Relaxed structures from a DFT study of O on As's site at the Ga core of the 30° Shockley partial in GaAs (F-43m)

They can include metastable forms and reference structures, such as a clean host or a free molecule. Learned potentials proposed many of the starting structures, and made any amorphous part.

The host after the guest has left (288 As and 288 Ga atoms), relaxed in r2SCAN:
576
Lattice="21.4436 -19.6645 0.9696 20.3312 19.6645 -0.8532 0 0 16.0337" pbc="T T T"
As 12.501 9.41 -0.368
Ga 28.74 10.211 -0.283
Ga 14.823 10.261 -0.277
As 14.828 12.739 -0.291
As 17.209 6.137 -0.191
Ga 19.53 6.947 -0.152
Ga 26.478 6.934 -0.185
As 19.497 9.401 -0.177
As 26.44 9.385 -0.202
Ga 21.816 10.209 -0.163
Ga 17.166 13.531 -0.181
Ga 24.122 13.475 -0.159
As 21.935 2.853 -0.059
Ga 17.277 3.686 -0.115
Ga 24.241 3.667 -0.074
As 24.171 6.12 -0.14
As 21.81 12.664 -0.141
As 24.141 15.93 -0.093
As 17.208 15.993 -0.134
Ga 19.551 16.8 -0.067
As 12.982 -0.455 0.144
Ga 15.229 0.416 0.057
Ga 22.058 0.401 0.058
Ga 12.997 -2.916 0.289
Ga 26.868 -2.867 0.257
As 29.297 -6.945 0.407
As 31.644 -3.605 0.424
Ga 10.739 -6.306 0.47
Ga 31.624 -6.084 0.499
As 10.766 -3.896 0.475
As 8.404 -7.017 0.594
Ga 6.106 -2.907 0.712
Ga 33.993 -2.787 0.806
As 6.145 -0.432 0.848
Ga 3.907 0.441 0.944
As 41.126 -0.398 1.038
Ga 38.793 0.431 1.043
As 4.231 2.882 1.194
Ga 6.591 3.684 1.262
As 34.163 -0.394 1.444
As 6.646 6.141 1.367
Ga 34.49 3.807 1.555
As 34.53 6.237 1.571
Ga 8.991 6.926 1.556
Ga 11.335 10.249 1.613
As 11.44 2.808 1.683
As 32.209 2.991 1.721
As 13.701 6.132 1.717
Ga 29.919 7.008 1.708
As 16.002 9.423 1.744
As 29.902 9.444 1.712
As 9.589 -0.622 1.762
Ga 13.757 3.676 1.798
As 27.638 6.134 1.817
Ga 16.026 6.961 1.788
As 22.973 9.39 1.84
Ga 18.329 10.231 1.814
Ga 25.284 10.199 1.81
As 18.332 12.69 1.825
As 25.27 12.651 1.83
As 18.452 2.861 1.915
As 25.403 2.855 1.94
Ga 20.766 3.674 1.932
Ga 27.702 3.677 1.889
As 20.696 6.127 1.864
Ga 23.011 6.936 1.863
Ga 20.657 13.497 1.865
As 20.699 15.955 1.928
Ga 23.02 16.776 1.932
As 30.041 -0.414 2.046
As 16.298 -0.41 2.118
As 23.234 -0.418 2.074
Ga 11.776 0.395 2.077
Ga 18.599 0.413 2.077
Ga 25.533 0.403 2.056
As 18.734 -16.783 2.206
Ga 21.048 -15.957 2.166
As 21.114 -13.5 2.249
As 21.054 -3.68 2.198
Ga 16.422 -2.863 2.22
Ga 23.367 -2.869 2.205
Ga 23.433 -12.685 2.26
Ga 16.509 -12.648 2.323
As 16.513 -10.201 2.342
As 23.457 -10.228 2.291
Ga 18.822 -9.394 2.295
Ga 25.781 -9.417 2.335
As 25.773 -6.961 2.312
As 18.799 -6.943 2.278
Ga 21.111 -6.132 2.262
As 14.128 -3.698 2.309
As 28.057 -3.687 2.301
Ga 30.376 -2.828 2.348
Ga 14.166 -6.15 2.355
Ga 28.097 -6.142 2.385
Ga 9.562 -3.011 2.406
Ga 32.172 0.645 2.442
As 30.457 -10.263 2.483
Ga 11.886 -9.43 2.477
As 11.87 -6.989 2.5
As 32.802 -6.942 2.531
Ga 7.245 -6.21 2.615
Ga 35.145 -6.149 2.714
As 7.257 -3.763 2.664
Ga 7.494 0.411 2.741
As 35.205 -3.696 2.765
Ga 37.553 -2.877 2.887
As 2.818 -0.422 2.939
Ga 0.527 0.426 2.97
As 37.813 -0.427 3.111
Ga 35.55 0.377 3.277
As 7.804 2.823 3.256
As 35.635 2.871 3.478
Ga 10.179 3.582 3.607
As 10.173 6.067 3.592
Ga 33.383 7.022 3.588
As 12.504 9.398 3.641
Ga 31.106 3.844 3.734
As 31.066 6.261 3.711
Ga 12.502 6.926 3.696
Ga 14.838 10.211 3.749
Ga 28.749 10.219 3.74
As 14.943 2.856 3.847
As 17.201 6.134 3.814
Ga 26.482 6.946 3.825
As 19.494 9.404 3.826
As 26.444 9.397 3.809
Ga 21.815 10.215 3.844
As 14.862 12.667 3.755
Ga 17.189 13.488 3.846
Ga 24.132 13.487 3.848
As 28.863 2.858 3.887
Ga 17.269 3.679 3.895
Ga 24.243 3.671 3.937
As 24.176 6.125 3.871
Ga 19.524 6.947 3.856
As 21.815 12.673 3.863
As 17.249 15.943 3.918
As 24.176 15.948 3.911
As 21.938 2.857 3.951
Ga 19.576 16.774 3.959
As 19.785 -0.412 4.078
As 26.645 -0.424 4.104
Ga 15.076 0.412 4.092
Ga 22.081 0.407 4.068
Ga 28.93 0.379 4.065
As 22.195 -16.781 4.158
Ga 24.523 -15.954 4.174
Ga 17.59 -15.948 4.228
As 17.588 -3.682 4.222
As 24.541 -3.692 4.232
Ga 19.89 -2.863 4.193
As 12.748 -0.433 4.2
As 17.654 -13.491 4.303
As 24.594 -13.499 4.265
Ga 19.963 -12.676 4.263
Ga 26.925 -12.688 4.33
As 19.976 -10.219 4.294
Ga 22.292 -9.407 4.292
As 15.337 -6.952 4.346
As 22.274 -6.953 4.275
Ga 17.641 -6.133 4.284
Ga 24.594 -6.145 4.3
Ga 12.949 -2.882 4.302
Ga 26.859 -2.871 4.271
As 26.959 -10.227 4.352
Ga 15.36 -9.399 4.359
As 29.307 -6.939 4.41
As 31.67 -3.588 4.406
As 13.056 -10.215 4.455
Ga 29.293 -9.412 4.459
Ga 10.678 -6.138 4.492
Ga 31.638 -6.072 4.496
As 10.644 -3.658 4.501
As 8.393 -6.996 4.612
Ga 6.168 -2.908 4.714
Ga 34.064 -2.855 4.777
As 6.406 -0.442 4.808
Ga 4.075 0.414 4.918
Ga 32.269 0.665 4.911
As 41.207 -0.429 5.09
Ga 38.945 0.424 5.137
As 34.398 -0.444 5.221
As 4.253 2.87 5.194
Ga 6.602 3.671 5.256
As 6.654 6.133 5.363
Ga 34.541 3.775 5.497
As 34.55 6.212 5.556
Ga 8.994 6.922 5.556
Ga 11.336 10.246 5.617
As 11.396 2.783 5.714
As 32.264 2.982 5.685
As 13.688 6.109 5.731
As 29.905 9.425 5.736
Ga 13.735 3.648 5.816
As 27.636 6.133 5.828
Ga 16.022 6.933 5.806
Ga 29.928 6.981 5.751
As 16.008 9.389 5.768
As 22.967 9.39 5.85
Ga 18.333 10.209 5.831
Ga 25.278 10.196 5.822
As 25.26 12.647 5.846
As 18.455 2.864 5.923
Ga 20.768 3.676 5.941
Ga 27.701 3.678 5.872
As 20.694 6.129 5.872
Ga 23.008 6.936 5.871
As 18.347 12.666 5.851
Ga 20.667 13.487 5.88
Ga 23.035 16.778 5.939
As 30.276 -0.352 6.025
As 25.403 2.852 5.952
As 20.718 15.944 5.951
As 16.322 -0.416 6.069
As 23.218 -0.421 6.104
Ga 18.616 0.415 6.057
Ga 25.511 0.4 6.095
As 18.744 -16.778 6.205
Ga 21.052 -15.948 6.175
As 21.05 -3.682 6.212
Ga 16.423 -2.868 6.216
Ga 23.361 -2.872 6.215
As 21.117 -13.494 6.258
Ga 16.52 -12.654 6.323
Ga 23.435 -12.674 6.269
As 23.461 -10.219 6.298
Ga 18.824 -9.397 6.304
Ga 25.787 -9.408 6.344
As 18.797 -6.946 6.291
As 25.785 -6.95 6.317
Ga 21.108 -6.135 6.273
As 14.129 -3.704 6.289
As 28.092 -3.664 6.297
Ga 30.421 -2.792 6.336
Ga 11.634 0.383 6.273
As 16.516 -10.206 6.353
As 11.871 -6.995 6.445
Ga 14.169 -6.156 6.351
Ga 28.114 -6.126 6.385
As 30.458 -10.267 6.487
Ga 11.883 -9.435 6.459
As 32.799 -6.945 6.534
Ga 7.233 -6.217 6.639
Ga 9.526 -3.008 6.625
Ga 35.147 -6.179 6.722
As 7.226 -3.776 6.712
As 35.213 -3.73 6.77
Ga 37.551 -2.885 6.899
As 2.877 -0.42 6.907
Ga 7.345 0.429 6.943
Ga 0.591 0.424 6.978
As 37.811 -0.428 7.12
Ga 35.568 0.474 7.113
As 9.518 -0.614 7.253
As 7.762 2.847 7.285
As 35.651 2.911 7.467
Ga 10.154 3.598 7.63
As 10.162 6.075 7.603
Ga 33.39 6.992 7.584
As 12.501 9.396 7.647
As 31.102 6.141 7.723
Ga 12.496 6.926 7.704
Ga 28.738 10.209 7.749
Ga 31.143 3.675 7.751
As 17.206 6.137 7.832
Ga 26.476 6.931 7.838
As 19.494 9.4 7.846
As 26.437 9.383 7.818
Ga 14.838 10.201 7.761
As 14.862 12.656 7.765
As 14.962 2.854 7.855
As 28.852 2.872 7.889
Ga 17.275 3.686 7.905
Ga 24.243 3.666 7.948
As 24.169 6.119 7.881
Ga 19.527 6.946 7.868
Ga 21.812 10.21 7.858
As 21.807 12.665 7.884
Ga 17.189 13.486 7.857
Ga 24.119 13.476 7.864
As 17.249 15.943 7.932
As 24.137 15.931 7.934
Ga 29.04 0.429 7.999
As 21.936 2.853 7.963
Ga 19.581 16.777 7.974
As 19.756 -0.409 8.1
As 26.74 -0.419 8.083
Ga 15.226 0.416 8.076
Ga 22.067 0.401 8.097
As 22.202 -16.781 8.164
Ga 24.53 -15.957 8.177
Ga 17.617 -15.944 8.235
As 17.575 -3.68 8.234
As 24.549 -3.686 8.233
Ga 19.881 -2.861 8.204
As 12.978 -0.455 8.161
As 17.661 -13.49 8.309
As 24.597 -13.502 8.266
Ga 19.968 -12.673 8.274
Ga 26.93 -12.7 8.332
As 19.981 -10.219 8.302
Ga 22.296 -9.405 8.3
As 22.28 -6.951 8.281
Ga 17.63 -6.134 8.294
Ga 24.599 -6.141 8.303
Ga 12.994 -2.916 8.307
Ga 26.869 -2.872 8.26
As 26.959 -10.235 8.357
Ga 15.348 -9.407 8.366
As 15.322 -6.955 8.356
As 29.304 -6.945 8.414
As 31.665 -3.594 8.41
As 13.039 -10.221 8.458
Ga 29.292 -9.419 8.464
Ga 10.734 -6.302 8.493
Ga 31.634 -6.078 8.501
As 10.762 -3.894 8.494
As 8.4 -7.018 8.618
Ga 6.101 -2.904 8.735
Ga 34.058 -2.85 8.743
As 6.138 -0.43 8.878
As 34.382 -0.413 8.965
Ga 3.898 0.44 8.983
As 41.223 -0.423 9.101
Ga 38.934 0.415 9.155
As 4.223 2.881 9.218
Ga 6.586 3.68 9.281
As 6.641 6.137 9.385
Ga 34.544 3.72 9.541
As 34.547 6.171 9.558
Ga 8.987 6.919 9.571
Ga 11.329 10.238 9.623
As 11.437 2.808 9.7
As 13.699 6.13 9.736
Ga 29.943 6.964 9.729
As 29.91 9.411 9.729
As 9.586 -0.62 9.78
As 32.275 2.858 9.761
Ga 13.754 3.675 9.816
As 27.647 6.125 9.835
Ga 16.026 6.952 9.821
As 16.004 9.41 9.791
Ga 18.33 10.222 9.846
Ga 25.281 10.198 9.829
As 25.27 12.65 9.849
As 18.45 2.861 9.934
Ga 27.708 3.668 9.904
As 20.693 6.126 9.883
Ga 23.007 6.936 9.881
As 22.971 9.389 9.86
As 18.336 12.68 9.873
Ga 20.659 13.492 9.898
As 25.414 2.847 9.959
Ga 20.764 3.674 9.951
As 20.702 15.949 9.978
Ga 23.021 16.775 9.966
As 16.294 -0.412 10.136
As 23.282 -0.415 10.104
As 30.128 -0.436 10.065
Ga 11.773 0.395 10.094
Ga 18.594 0.412 10.097
Ga 25.605 0.396 10.099
Ga 32.381 0.401 10.065
As 18.743 -16.786 10.223
Ga 21.053 -15.958 10.188
As 21.063 -3.679 10.215
Ga 16.42 -2.865 10.238
Ga 23.379 -2.867 10.223
As 21.116 -13.501 10.267
Ga 16.515 -12.671 10.331
Ga 23.434 -12.687 10.277
As 23.456 -10.23 10.307
Ga 18.822 -9.401 10.309
Ga 25.779 -9.422 10.349
As 25.768 -6.965 10.323
As 18.801 -6.948 10.294
Ga 21.114 -6.132 10.278
As 14.126 -3.701 10.325
As 28.046 -3.699 10.299
Ga 30.368 -2.878 10.346
As 16.513 -10.219 10.354
Ga 14.164 -6.155 10.371
Ga 28.092 -6.155 10.388
Ga 9.561 -3.008 10.425
As 30.451 -10.272 10.498
Ga 11.886 -9.441 10.492
As 11.87 -6.997 10.516
As 32.784 -6.956 10.543
Ga 7.242 -6.206 10.634
Ga 35.132 -6.183 10.718
As 7.256 -3.76 10.683
As 35.188 -3.737 10.744
Ga 7.496 0.412 10.762
Ga 37.532 -2.897 10.911
As 2.814 -0.424 10.991
As 37.763 -0.443 11.137
Ga 0.52 0.42 11.054
Ga 35.504 0.397 11.061
As 7.804 2.825 11.275
As 35.649 2.856 11.514
Ga 10.179 3.584 11.625
As 10.172 6.068 11.61
Ga 33.401 6.982 11.582
Ga 31.13 3.738 11.743
As 31.097 6.179 11.721
Ga 12.501 6.93 11.714
As 12.498 9.404 11.659
Ga 28.752 10.215 11.744
As 17.201 6.131 11.841
Ga 26.483 6.941 11.838
As 26.446 9.393 11.822
Ga 14.824 10.236 11.78
As 14.834 12.706 11.79
As 14.941 2.856 11.865
As 28.869 2.857 11.912
Ga 17.268 3.676 11.916
As 24.176 6.122 11.884
Ga 19.524 6.944 11.877
As 19.497 9.4 11.852
Ga 21.816 10.212 11.865
As 21.82 12.669 11.889
Ga 17.168 13.51 11.875
Ga 24.135 13.486 11.869
As 24.183 15.945 11.936
As 21.941 2.854 11.965
Ga 24.245 3.669 11.951
As 17.206 15.969 11.967
Ga 19.54 16.787 11.99
As 19.79 -0.414 12.09
As 26.79 -0.41 12.143
As 33.501 -0.442 12.133
Ga 15.071 0.412 12.108
Ga 22.089 0.403 12.079
Ga 29.126 0.412 12.145
As 22.185 -16.784 12.19
Ga 24.514 -15.959 12.199
As 17.59 -3.686 12.238
As 24.561 -3.681 12.248
Ga 19.894 -2.865 12.208
As 12.745 -0.434 12.216
Ga 17.598 -15.952 12.25
As 17.657 -13.493 12.319
As 24.585 -13.505 12.286
Ga 19.964 -12.674 12.281
Ga 26.916 -12.7 12.349
As 19.979 -10.217 12.311
Ga 22.295 -9.403 12.308
As 22.282 -6.947 12.291
Ga 17.641 -6.138 12.299
Ga 24.604 -6.137 12.317
Ga 12.949 -2.883 12.318
Ga 26.886 -2.864 12.29
As 26.943 -10.243 12.369
Ga 15.359 -9.41 12.37
As 15.337 -6.961 12.359
As 29.262 -6.98 12.424
As 31.54 -3.696 12.419
As 13.06 -10.246 12.458
Ga 29.273 -9.442 12.477
Ga 10.679 -6.142 12.506
Ga 31.58 -6.147 12.514
As 10.645 -3.661 12.516
As 8.395 -7 12.622
Ga 33.845 -2.838 12.573
Ga 6.173 -2.906 12.734
As 6.414 -0.441 12.831
Ga 4.084 0.413 12.948
As 41.084 -0.412 13.139
Ga 38.772 0.434 13.23
As 4.255 2.869 13.215
Ga 6.604 3.673 13.276
As 6.654 6.133 13.382
Ga 34.539 3.791 13.563
As 34.558 6.225 13.572
Ga 8.995 6.925 13.575
Ga 11.334 10.253 13.637
As 11.398 2.785 13.731
As 32.264 2.979 13.741
As 13.688 6.115 13.748
Ga 29.934 6.978 13.735
As 29.909 9.421 13.733
Ga 13.737 3.652 13.833
As 27.64 6.133 13.838
Ga 16.018 6.945 13.825
As 16.003 9.406 13.788
Ga 18.33 10.221 13.849
Ga 25.282 10.193 13.835
As 18.456 2.86 13.938
Ga 27.698 3.679 13.905
As 20.697 6.126 13.888
Ga 23.01 6.934 13.885
As 22.972 9.386 13.866
As 25.266 12.644 13.861
As 18.339 12.679 13.868
Ga 20.661 13.494 13.895
As 25.403 2.85 13.962
Ga 20.769 3.673 13.955
As 20.709 15.951 13.964
Ga 23.029 16.78 13.953
As 16.32 -0.418 14.082
As 23.235 -0.42 14.104
Ga 18.613 0.411 14.066
Ga 25.536 0.395 14.087
Ga 32.792 0.62 14.149
As 18.717 -16.771 14.249
Ga 21.035 -15.95 14.205
As 21.057 -3.68 14.227
Ga 16.423 -2.869 14.23
Ga 23.371 -2.87 14.23
As 30.412 -0.331 14.192
As 21.108 -13.493 14.28
Ga 23.428 -12.675 14.288
Ga 16.525 -12.644 14.339
As 23.458 -10.218 14.317
Ga 18.826 -9.392 14.321
As 18.801 -6.941 14.307
As 25.783 -6.947 14.338
Ga 21.113 -6.132 14.289
As 14.13 -3.706 14.303
As 28.093 -3.659 14.328
Ga 11.639 0.385 14.29
As 16.518 -10.199 14.368
Ga 25.784 -9.408 14.362
Ga 14.17 -6.159 14.364
Ga 28.112 -6.125 14.41
Ga 30.423 -2.791 14.397
As 30.456 -10.265 14.506
Ga 11.889 -9.446 14.462
As 11.875 -7.003 14.454
As 32.777 -6.936 14.553
Ga 7.238 -6.219 14.65
Ga 9.531 -3.009 14.64
Ga 35.082 -6.028 14.706
As 7.233 -3.778 14.726
As 35.064 -3.519 14.712
Ga 37.437 -2.78 14.9
As 2.852 -0.416 14.918
Ga 0.555 0.421 14.985
Ga 7.359 0.432 14.958
As 37.377 -0.313 15.125
As 9.527 -0.616 15.269
As 7.77 2.851 15.302
Ga 34.943 0.633 15.431
As 35.621 2.992 15.579
Ga 10.16 3.603 15.647
As 10.166 6.081 15.621
Ga 33.387 7.01 15.602
Ga 31.109 3.765 15.749
As 31.082 6.206 15.733
Ga 12.5 6.936 15.722
As 14.964 2.854 15.871
As 28.845 2.874 15.909
Ga 28.994 0.417 16.032
As 19.751 -0.41 16.105
As 26.702 -0.418 16.1
As 22.2 -16.784 16.181
Ga 24.527 -15.956 16.193
As 17.575 -3.678 16.249
Ga 19.882 -2.862 16.217
Ga 17.601 -15.917 16.28
As 17.653 -13.467 16.334
As 24.594 -13.501 16.284
Ga 19.963 -12.664 16.294
Ga 26.928 -12.699 16.349
As 19.981 -10.211 16.321
Ga 22.296 -9.402 16.319
As 22.28 -6.949 16.301
Ga 17.631 -6.131 16.31
Ga 24.599 -6.14 16.326
As 24.549 -3.686 16.256
As 26.957 -10.235 16.375
Ga 15.35 -9.399 16.383
As 15.323 -6.949 16.372
As 13.04 -10.206 16.473
Ga 29.289 -9.419 16.484
